Relaxed structures: Ca(111) on TiN(110) (rock salt structure)

The metal film is strained to fit the substrate, and the learned potential PET-MAD placed it. DFT then relaxed the substrate's upper half and the film's two nearest planes, with the rest of the film rigid.

The strained film alone (32 Ca atoms), relaxed in r2SCAN+rVV10:
32
Lattice="-8.9629 -4.2251 0 5.9753 -8.4503 0 0 0 30.2929" pbc="T T F"
Ca 0.649 -9.701 14.904
Ca -3.075 -8.638 14.985
Ca 3.263 -7.047 15.025
Ca -0.471 -5.994 14.979
Ca -4.212 -4.944 14.983
Ca -7.959 -3.89 15.013
Ca 2.154 -3.348 14.992
Ca -1.586 -2.306 14.992
Ca -0.792 -8.189 18.134
Ca -5.658 -3.417 18.146
Ca -3.431 -10.816 18.188
Ca 2.917 -9.241 18.16
Ca -4.542 -7.114 18.168
Ca 1.801 -5.526 18.186
Ca -1.918 -4.488 18.165
Ca 0.682 -1.829 18.184
Ca 0.838 -9.589 21.42
Ca -2.896 -8.532 21.42
Ca -6.631 -7.476 21.42
Ca 3.452 -6.948 21.42
Ca -0.282 -5.892 21.42
Ca -4.017 -4.835 21.42
Ca -7.751 -3.779 21.42
Ca -1.402 -2.195 21.42
Ca -1.278 -10.117 24.623
Ca -5.012 -9.06 24.623
Ca 5.071 -8.532 24.623
Ca 1.336 -7.476 24.623
Ca -2.398 -6.42 24.623
Ca -6.133 -5.363 24.623
Ca 0.216 -3.779 24.623
Ca -3.519 -2.723 24.623

The substrate's slab alone (48 N and 48 Ti atoms), relaxed in r2SCAN+rVV10:
96
Lattice="-8.9629 -4.2251 0 5.9753 -8.4503 0 0 0 30.2929" pbc="T T F"
N -4.482 -8.45 5.5
N -1.494 -8.45 5.5
N 1.494 -8.45 5.5
N 4.481 -8.45 5.5
N -7.469 -4.224 5.5
N -4.482 -4.224 5.5
N -1.494 -4.224 5.5
N 1.494 -4.224 5.5
Ti -1.494 -10.564 5.639
Ti -4.482 -6.338 5.639
Ti -1.494 -6.338 5.639
Ti 1.494 -6.338 5.639
Ti 4.481 -6.338 5.639
Ti -4.482 -2.113 5.639
Ti -1.494 -2.113 5.639
Ti 1.494 -2.113 5.639
N -2.988 -10.563 6.949
N 0 -10.563 6.949
Ti -2.989 -8.45 6.859
Ti -0.001 -8.45 6.859
Ti 2.987 -8.45 6.859
N -5.975 -6.338 6.949
N -2.988 -6.338 6.949
N 0 -6.338 6.949
N 2.987 -6.338 6.949
Ti -5.976 -4.225 6.859
Ti -2.988 -4.225 6.859
Ti -0.001 -4.225 6.859
Ti 2.987 -4.225 6.859
N -2.988 -2.113 6.949
N 0 -2.113 6.949
Ti -0.001 0 6.859
Ti -1.494 -10.563 8.447
N -4.482 -8.45 8.447
N -1.494 -8.45 8.447
N 1.494 -8.45 8.447
N 4.481 -8.45 8.447
Ti -4.481 -6.338 8.447
Ti -1.494 -6.338 8.447
Ti 1.494 -6.338 8.447
Ti 4.481 -6.338 8.447
N -7.469 -4.225 8.447
N -4.481 -4.225 8.447
N -1.494 -4.225 8.447
N 1.494 -4.225 8.447
Ti -4.481 -2.112 8.447
Ti -1.494 -2.112 8.447
Ti 1.494 -2.113 8.447
N -2.988 -10.563 9.944
N 0 -10.563 9.944
N -5.975 -6.338 9.944
N -2.988 -6.338 9.944
N 0 -6.338 9.944
N 2.988 -6.338 9.944
N -2.988 -2.113 9.944
N 0 -2.113 9.944
Ti -2.987 -8.45 9.971
Ti 0 -8.45 9.971
Ti 2.988 -8.45 9.971
Ti -5.975 -4.225 9.971
Ti -2.987 -4.225 9.971
Ti 0 -4.225 9.971
Ti 2.988 -4.225 9.971
Ti 0 0 9.971
Ti -1.494 -10.563 11.541
N -4.482 -8.451 11.459
N -1.494 -8.451 11.459
N 1.494 -8.451 11.459
N 4.481 -8.451 11.459
Ti -4.482 -6.338 11.541
Ti -1.494 -6.338 11.541
Ti 1.494 -6.338 11.541
Ti 4.481 -6.338 11.541
N -7.469 -4.226 11.459
N -4.482 -4.226 11.459
N -1.494 -4.226 11.459
N 1.494 -4.226 11.459
Ti -4.482 -2.113 11.541
Ti -1.494 -2.113 11.541
Ti 1.494 -2.113 11.541
Ti -2.988 -8.451 12.768
Ti 0 -8.451 12.768
Ti 2.987 -8.451 12.768
Ti -5.976 -4.226 12.768
Ti -2.988 -4.226 12.768
Ti 0 -4.226 12.768
Ti 2.987 -4.226 12.768
Ti 0 -0.001 12.768
N -2.988 -10.563 12.9
N 0 -10.563 12.9
N -5.975 -6.338 12.9
N -2.988 -6.338 12.9
N 0 -6.338 12.9
N 2.988 -6.338 12.9
N -2.988 -2.113 12.9
N 0 -2.113 12.9

The strained film alone (32 Ca atoms), relaxed in r2SCAN+rVV10:
32
Lattice="-8.9629 -4.2251 0 5.9753 -8.4503 0 0 0 30.2929" pbc="T T F"
Ca -0.865 -10.446 15.055
Ca -4.6 -9.39 15.055
Ca 1.749 -7.805 15.055
Ca -1.985 -6.749 15.055
Ca -5.72 -5.693 15.055
Ca 0.629 -4.108 15.055
Ca -3.106 -3.052 15.055
Ca -0.492 -0.411 15.055
Ca -3.069 -10.84 18.227
Ca 3.28 -9.255 18.227
Ca -0.455 -8.199 18.227
Ca -4.189 -7.143 18.227
Ca 2.159 -5.558 18.227
Ca -1.575 -4.502 18.227
Ca -5.31 -3.446 18.227
Ca 1.039 -1.861 18.227
Ca 1.105 -9.716 21.459
Ca -2.629 -8.66 21.459
Ca -6.364 -7.604 21.459
Ca 3.719 -7.075 21.459
Ca -0.015 -6.019 21.459
Ca -3.75 -4.963 21.459
Ca -7.484 -3.907 21.459
Ca -1.135 -2.322 21.459
Ca -1.011 -10.244 24.663
Ca -4.745 -9.188 24.663
Ca 5.338 -8.66 24.663
Ca 1.603 -7.603 24.663
Ca -2.131 -6.547 24.663
Ca -5.866 -5.491 24.663
Ca 0.483 -3.906 24.663
Ca -3.252 -2.85 24.663
